Relaxed structures from a DFT study of the ligand transfer F* + SiCl2(CH3)2 → Cl* + SiFCl(CH3)2, which hands Cl to a top La atom (originally bonded to 9 F) on LaF3(0001)

They can include metastable forms and reference structures, such as a clean host or a free molecule. Learned potentials proposed many of the starting structures, and made any amorphous part.

A slab (C2Cl2F81H6La27Si), relaxed in r2SCAN+rVV10 with the first 24 atoms held:
119
Lattice="12.3864 0 0 6.1932 10.727 0 0 0 27.5" pbc="T T F"
F 9.851 0.834 6.003
F 6.738 0.966 6.004
F 1.99 1.778 6.003
F 3.66 4.408 6.004
F 12.938 4.535 6
F 8.18 5.353 6.004
F 9.845 7.982 6
F 6.738 8.114 6.003
F 14.376 8.937 6
F 10.323 3.577 6.57
F 16.513 7.152 6.57
F 10.322 10.725 6.57
F 0 0 7.025
F 6.193 3.575 7.03
F 12.386 7.151 7.018
La 8.314 2.275 7.205
La 4.007 2.389 7.205
La 12.455 2.486 7.204
La 14.505 5.848 7.205
La 10.198 5.968 7.205
La 6.259 6.062 7.205
La 8.312 9.424 7.204
La 16.392 9.543 7.204
La 12.455 9.638 7.205
F 2.064 3.575 8.022
F 8.255 7.152 8.023
F 14.453 10.723 8.021
F 2.284 0.906 8.408
F 5.838 1.141 8.433
F 10.457 1.524 8.407
F 8.479 4.484 8.412
F 12.024 4.713 8.411
F 4.264 5.102 8.407
F 14.673 8.062 8.402
F 5.841 8.297 8.405
F 10.456 8.673 8.407
F 8.089 2.153 9.603
F 12.654 2.333 9.603
F 4.011 2.646 9.608
F 14.268 5.746 9.592
F 6.469 5.926 9.602
F 10.219 6.219 9.604
F 8.086 9.324 9.621
F 12.66 9.481 9.611
F 16.423 9.793 9.603
F 4.143 0.01 10.334
F 4.129 7.149 10.339
F 10.311 3.573 10.372
La 2.12 1.206 10.838
La 10.298 1.219 10.83
La 12.367 4.727 10.843
La 4.095 4.797 10.825
La 8.295 4.789 10.835
La 6.172 8.298 10.831
La 14.493 8.347 10.822
La 10.305 8.386 10.839
La 6.183 1.151 10.889
F 6.187 3.577 10.965
F 12.387 7.153 10.991
F 6.206 10.72 11.008
F 14.448 3.577 11.262
F 8.259 7.169 11.277
F 14.451 10.717 11.287
F 8.419 2.552 12.045
F 14.669 6.145 12.025
F 4.194 2.073 12.076
F 12.116 2.478 12.051
F 10.374 5.685 12.053
F 5.918 6.034 12.053
F 16.558 9.251 12.052
F 12.082 9.656 12.074
F 8.568 9.775 12.088
F 10.277 0.912 13.243
F 3.994 4.467 13.243
F 8.05 4.98 13.248
F 6.504 8.45 13.232
F 14.18 8.471 13.241
F 1.861 1.43 13.275
F 12.657 4.86 13.26
F 10.303 8.057 13.279
F 6.436 1.252 13.404
F 10.305 3.569 13.626
F 4.154 7.166 13.623
F 4.194 0.045 13.87
La 8.369 2.425 14.431
La 14.573 6.019 14.429
La 4.017 2.36 14.521
La 12.267 2.451 14.462
La 10.28 5.825 14.466
La 6.11 6.04 14.462
La 16.51 9.425 14.458
La 12.321 9.48 14.514
La 8.375 9.585 14.475
F 6.184 3.567 14.728
F 12.38 0.002 14.806
F 12.377 7.09 14.847
F 14.45 10.723 14.869
F 14.39 3.61 14.971
F 8.252 7.146 14.952
F 4.151 5.414 15.619
F 14.997 8.014 15.623
F 2.505 0.859 15.702
F 10.319 1.774 15.666
F 8.729 4.432 15.666
F 11.766 4.438 15.678
F 5.685 8.079 15.653
F 10.289 8.906 15.702
F 5.666 0.885 16.017
Cl 4.481 2.86 17.415
Cl 12.929 9.582 17.441
Si 5.628 0.858 17.725
H 7.729 2.138 17.783
H 9.675 10.482 17.843
C 7.069 1.695 18.536
C 4.197 0.081 18.601
H 7.662 0.987 19.112
H 3.698 0.808 19.24
H 6.728 2.51 19.175
H 10.705 9.937 19.174

A slab (C2Cl2F81H6La27Si), relaxed in r2SCAN+rVV10 with the first 24 atoms held:
119
Lattice="12.3864 0 0 6.1932 10.727 0 0 0 27.5" pbc="T T F"
F 9.851 0.834 6.003
F 6.738 0.966 6.004
F 1.99 1.778 6.003
F 3.66 4.408 6.004
F 12.938 4.535 6
F 8.18 5.353 6.004
F 9.845 7.982 6
F 6.738 8.114 6.003
F 14.376 8.937 6
F 10.323 3.577 6.57
F 16.513 7.152 6.57
F 10.322 10.725 6.57
F 0 0 7.025
F 6.193 3.575 7.03
F 12.386 7.151 7.018
La 8.314 2.275 7.205
La 4.007 2.389 7.205
La 12.455 2.486 7.204
La 14.505 5.848 7.205
La 10.198 5.968 7.205
La 6.259 6.062 7.205
La 8.312 9.424 7.204
La 16.392 9.543 7.204
La 12.455 9.638 7.205
F 8.257 0.001 8.009
F 2.065 3.575 8.009
F 8.257 7.15 8.008
F 2.271 0.897 8.417
F 5.832 1.156 8.417
F 10.474 1.52 8.414
F 8.47 4.474 8.416
F 12.028 4.735 8.412
F 4.278 5.097 8.42
F 14.659 8.05 8.407
F 5.835 8.311 8.412
F 10.471 8.666 8.41
F 8.116 2.132 9.606
F 12.675 2.391 9.611
F 3.978 2.632 9.611
F 14.302 5.715 9.607
F 6.486 5.969 9.606
F 10.18 6.208 9.61
F 8.118 9.279 9.608
F 12.671 9.528 9.602
F 16.369 9.78 9.604
F 4.126 0.004 10.379
F 10.32 3.574 10.384
F 4.13 7.148 10.383
La 2.108 1.219 10.848
La 6.186 1.153 10.844
La 10.28 1.215 10.839
La 12.379 4.722 10.84
La 4.088 4.788 10.848
La 8.297 4.79 10.84
La 6.19 8.297 10.835
La 10.279 8.372 10.832
La 14.493 8.36 10.827
F 0.002 0.002 10.864
F 6.192 3.58 10.857
F 12.383 7.152 10.888
F 14.446 3.579 11.297
F 8.26 7.153 11.296
F 14.445 10.723 11.283
F 12.092 9.577 12.049
F 4.248 2.133 12.075
F 12.097 2.412 12.072
F 8.416 2.617 12.063
F 10.43 5.694 12.068
F 5.911 5.983 12.063
F 14.622 6.183 12.06
F 16.63 9.285 12.059
F 8.43 9.769 12.067
F 14.27 8.619 13.25
F 10.128 0.898 13.262
F 6.534 1.181 13.273
F 1.898 1.5 13.277
F 3.961 4.48 13.285
F 12.713 4.771 13.271
F 8.09 5.062 13.271
F 10.176 8.059 13.274
F 6.54 8.334 13.254
F 16.517 7.171 13.644
F 4.116 0.006 13.672
F 10.316 3.569 13.67
La 12.297 9.605 14.436
La 4.073 2.271 14.512
La 8.375 2.396 14.47
La 12.311 2.485 14.476
La 10.27 5.837 14.47
La 14.573 5.991 14.461
La 6.113 6.064 14.465
La 16.464 9.429 14.463
La 8.372 9.549 14.47
F 12.382 0.005 14.672
F 6.194 3.571 14.698
F 12.378 7.141 14.717
F 14.444 3.591 15.08
F 8.261 7.151 15.073
F 14.435 10.715 15.07
F 2.529 0.818 15.693
F 5.639 0.877 15.68
F 10.381 1.767 15.677
F 8.736 4.416 15.687
F 11.816 4.512 15.688
F 4.177 5.458 15.67
F 14.926 8.011 15.668
F 5.66 8.124 15.663
F 10.38 8.954 15.697
H 7.531 1.222 17.082
H 7.607 2.979 17.464
Cl 4.413 3.114 17.598
H 10.926 10.523 17.742
C 7.428 1.977 17.863
H 8.19 1.787 18.621
Si 5.736 1.855 18.614
C 4.992 0.174 18.732
H 11.886 10.212 19.209
H 4.087 0.211 19.34
Cl 5.845 2.667 20.505

A slab (C2Cl2F81H6La27Si), relaxed in r2SCAN+rVV10 with the first 24 atoms held:
119
Lattice="12.3864 0 0 6.1932 10.727 0 0 0 27.5" pbc="T T F"
F 9.851 0.834 6.003
F 6.738 0.966 6.004
F 1.99 1.778 6.003
F 3.66 4.408 6.004
F 12.938 4.535 6
F 8.18 5.353 6.004
F 9.845 7.982 6
F 6.738 8.114 6.003
F 14.376 8.937 6
F 10.323 3.577 6.57
F 16.513 7.152 6.57
F 10.322 10.725 6.57
F 0 0 7.025
F 6.193 3.575 7.03
F 12.386 7.151 7.018
La 8.314 2.275 7.205
La 4.007 2.389 7.205
La 12.455 2.486 7.204
La 14.505 5.848 7.205
La 10.198 5.968 7.205
La 6.259 6.062 7.205
La 8.312 9.424 7.204
La 16.392 9.543 7.204
La 12.455 9.638 7.205
F 8.259 0.001 8.013
F 2.065 3.574 8.013
F 8.257 7.151 8.012
F 2.277 0.9 8.415
F 5.833 1.153 8.414
F 10.469 1.522 8.411
F 8.471 4.478 8.412
F 12.029 4.73 8.41
F 4.274 5.096 8.415
F 14.662 8.055 8.41
F 5.834 8.305 8.411
F 10.467 8.67 8.411
F 8.109 2.142 9.608
F 12.669 2.371 9.61
F 3.99 2.631 9.612
F 14.297 5.72 9.603
F 6.479 5.957 9.605
F 10.188 6.21 9.608
F 8.104 9.294 9.609
F 12.669 9.524 9.605
F 16.388 9.786 9.607
F 4.128 0 10.376
F 10.32 3.578 10.366
F 4.127 7.149 10.374
La 2.112 1.215 10.848
La 6.184 1.151 10.844
La 10.284 1.224 10.837
La 12.376 4.723 10.837
La 4.09 4.789 10.842
La 8.301 4.789 10.836
La 6.184 8.3 10.835
La 10.283 8.372 10.839
La 14.491 8.363 10.833
F 12.387 0.003 10.921
F 6.195 3.58 10.891
F 12.383 7.152 10.902
F 14.444 3.578 11.286
F 8.255 7.156 11.286
F 14.453 10.725 11.281
F 4.241 2.12 12.079
F 12.088 2.444 12.068
F 8.443 2.62 12.068
F 10.422 5.687 12.065
F 5.907 6.001 12.061
F 14.626 6.183 12.053
F 16.611 9.257 12.061
F 12.098 9.578 12.061
F 8.447 9.762 12.069
F 6.559 1.182 13.248
F 10.168 0.897 13.261
F 1.877 1.482 13.268
F 3.95 4.473 13.262
F 12.696 4.799 13.27
F 8.089 5.075 13.258
F 10.178 8.051 13.27
F 6.52 8.356 13.269
F 14.269 8.593 13.272
F 4.127 0.021 13.685
F 10.309 3.572 13.684
F 4.135 7.145 13.667
La 14.558 5.99 14.446
La 4.075 2.292 14.524
La 8.37 2.385 14.477
La 12.3 2.473 14.474
La 10.276 5.84 14.473
La 6.135 6.056 14.455
La 16.478 9.418 14.459
La 8.382 9.563 14.471
La 12.302 9.63 14.463
F 6.198 3.583 14.682
F 12.384 7.149 14.747
F 18.573 10.722 14.718
F 14.42 3.596 15.06
F 8.258 7.158 15.068
F 14.463 10.704 15.056
F 5.701 0.935 15.649
F 2.522 0.84 15.679
F 10.371 1.776 15.681
F 8.713 4.422 15.675
F 11.821 4.507 15.692
F 4.184 5.346 15.653
F 14.973 7.986 15.693
F 5.635 8.088 15.692
F 10.374 8.954 15.683
H 14.406 4.927 17.421
H 6.428 5 17.374
H 5.607 6.586 17.517
H 15.163 6.54 17.563
Cl 4.264 2.834 17.673
C 5.818 5.64 18.019
C 14.998 5.584 18.064
Si 4.234 4.772 18.464
H 6.406 5.846 18.914
H 14.423 5.76 18.973
Cl 4.272 4.447 20.504

A slab (ClF80La27), relaxed in r2SCAN+rVV10 with the first 24 atoms held:
108
Lattice="12.3864 0 0 6.1932 10.727 0 0 0 27.5" pbc="T T F"
F 9.851 0.834 6.003
F 6.738 0.966 6.004
F 1.99 1.778 6.003
F 3.66 4.408 6.004
F 12.938 4.535 6
F 8.18 5.353 6.004
F 9.845 7.982 6
F 6.738 8.114 6.003
F 14.376 8.937 6
F 10.323 3.577 6.57
F 16.513 7.152 6.57
F 10.322 10.725 6.57
F 0 0 7.025
F 6.193 3.575 7.03
F 12.386 7.151 7.018
La 8.314 2.275 7.205
La 4.007 2.389 7.205
La 12.455 2.486 7.204
La 14.505 5.848 7.205
La 10.198 5.968 7.205
La 6.259 6.062 7.205
La 8.312 9.424 7.204
La 16.392 9.543 7.204
La 12.455 9.638 7.205
F 8.26 0.002 8.032
F 2.063 3.573 8.041
F 8.254 7.152 8.041
F 2.302 0.928 8.399
F 5.844 1.121 8.409
F 10.434 1.521 8.409
F 8.494 4.493 8.402
F 12.042 4.699 8.388
F 4.237 5.103 8.414
F 14.682 8.08 8.402
F 5.835 8.276 8.407
F 10.441 8.688 8.409
F 8.052 2.205 9.619
F 12.622 2.278 9.603
F 4.106 2.646 9.609
F 6.437 5.848 9.597
F 14.24 5.809 9.605
F 10.29 6.223 9.582
F 8.04 9.383 9.592
F 12.65 9.469 9.614
F 16.453 9.791 9.632
F 4.123 0.005 10.344
F 10.321 3.579 10.312
F 4.135 7.138 10.326
La 2.096 1.182 10.823
La 6.161 1.16 10.846
La 10.314 1.242 10.843
La 8.291 4.762 10.821
La 12.353 4.751 10.805
La 6.165 8.319 10.83
La 14.497 8.327 10.836
La 10.31 8.375 10.836
La 4.124 4.792 10.86
F 12.39 7.171 11.025
F 6.207 3.569 11.099
F 18.558 10.721 11.056
F 14.441 3.582 11.157
F 8.25 7.152 11.167
F 8.266 0 11.261
F 10.257 5.678 12.017
F 8.539 9.619 12.043
F 4.074 2.113 12.086
F 8.581 2.551 12.08
F 12.13 2.606 12.076
F 14.779 6.087 12.088
F 5.957 6.164 12.056
F 16.486 9.133 12.112
F 12.091 9.724 12.071
F 12.497 5.315 13.141
F 1.556 1.053 13.157
F 10.437 0.857 13.278
F 6.435 1.405 13.273
F 4.449 4.472 13.286
F 8.021 4.886 13.261
F 10.417 8.067 13.279
F 14.08 8.381 13.272
F 6.398 8.541 13.28
F 4.08 0.085 13.713
F 10.418 3.574 13.725
F 4.086 7.038 13.851
F 14.433 3.596 14.24
La 10.367 5.854 14.426
La 8.317 9.652 14.449
La 12.35 2.326 14.495
La 4.208 2.37 14.515
La 8.43 2.45 14.474
La 6.156 5.994 14.451
La 14.342 6.07 14.492
La 16.522 9.351 14.508
La 12.237 9.642 14.476
F 8.273 -0.001 14.82
F 8.287 7.173 14.79
F 6.349 3.574 14.974
F 12.294 7.252 15.095
F 6.148 10.646 15.078
F 12.207 4.529 15.533
F 2.367 1.176 15.551
F 5.676 0.903 15.714
F 10.348 1.807 15.718
F 8.899 4.499 15.685
F 5.699 7.955 15.705
F 14.914 8.085 15.705
F 10.228 9.096 15.699
Cl 3.97 4.921 16.287

A slab (ClF80La27), relaxed in r2SCAN+rVV10 with the first 24 atoms held:
108
Lattice="12.3864 0 0 6.1932 10.727 0 0 0 27.5" pbc="T T F"
F 9.851 0.834 6.003
F 6.738 0.966 6.004
F 1.99 1.778 6.003
F 3.66 4.408 6.004
F 12.938 4.535 6
F 8.18 5.353 6.004
F 9.845 7.982 6
F 6.738 8.114 6.003
F 14.376 8.937 6
F 10.323 3.577 6.57
F 16.513 7.152 6.57
F 10.322 10.725 6.57
F 0 0 7.025
F 6.193 3.575 7.03
F 12.386 7.151 7.018
La 8.314 2.275 7.205
La 4.007 2.389 7.205
La 12.455 2.486 7.204
La 14.505 5.848 7.205
La 10.198 5.968 7.205
La 6.259 6.062 7.205
La 8.312 9.424 7.204
La 16.392 9.543 7.204
La 12.455 9.638 7.205
F 14.445 3.57 8.002
F 8.255 7.159 8.007
F 14.459 10.726 8.008
F 2.274 0.898 8.412
F 5.839 1.176 8.407
F 10.477 1.517 8.416
F 8.449 4.474 8.398
F 12.03 4.732 8.412
F 4.288 5.078 8.423
F 14.658 8.048 8.42
F 5.828 8.312 8.409
F 10.471 8.677 8.421
F 8.146 2.127 9.607
F 12.665 2.366 9.62
F 3.946 2.611 9.616
F 14.339 5.668 9.603
F 6.475 6 9.605
F 10.143 6.196 9.585
F 8.094 9.324 9.612
F 12.683 9.584 9.597
F 16.402 9.776 9.63
F 4.148 0.002 10.418
F 10.316 3.594 10.39
F 16.497 7.128 10.404
F 6.192 3.584 10.726
F 12.393 7.15 10.7
La 2.112 1.198 10.844
La 6.207 1.159 10.824
La 10.284 1.237 10.844
La 12.392 4.73 10.83
La 8.286 4.806 10.807
La 6.169 8.295 10.833
La 10.287 8.355 10.843
La 14.48 8.37 10.84
La 4.08 4.766 10.861
F 12.376 0.003 10.961
F 8.246 7.181 11.234
F 14.429 3.557 11.312
F 14.479 10.721 11.259
F 10.498 5.785 12.029
F 4.298 2.188 12.088
F 12.057 2.455 12.082
F 8.375 2.659 12.078
F 5.887 5.947 12.085
F 14.538 6.207 12.063
F 16.622 9.187 12.113
F 12.136 9.459 12.056
F 8.468 9.775 12.075
F 6.689 0.991 13.169
F 8.196 5.324 13.154
F 10.145 0.88 13.285
F 1.87 1.45 13.28
F 3.751 4.493 13.295
F 12.626 4.807 13.286
F 10.156 8.094 13.299
F 6.57 8.325 13.272
F 14.305 8.582 13.302
F 4.185 0.08 13.685
F 10.212 3.582 13.693
F 4.168 7.03 13.815
F 6.199 3.595 14.142
La 10.263 5.858 14.435
La 8.277 2.318 14.494
La 4.039 2.37 14.509
La 12.21 2.468 14.47
La 14.49 5.975 14.46
La 6.309 6.063 14.485
La 16.493 9.346 14.504
La 8.414 9.627 14.473
La 12.337 9.655 14.459
F 12.369 0.002 14.747
F 12.357 7.172 14.713
F 14.29 3.57 15.039
F 8.344 7.245 15.137
F 14.493 10.644 15.127
F 5.893 1.21 15.548
F 8.396 4.51 15.532
F 2.597 0.874 15.714
F 10.299 1.833 15.715
F 11.716 4.515 15.698
F 14.945 7.921 15.716
F 5.708 8.084 15.697
F 10.433 9.097 15.707
Cl 4.326 4.9 16.281
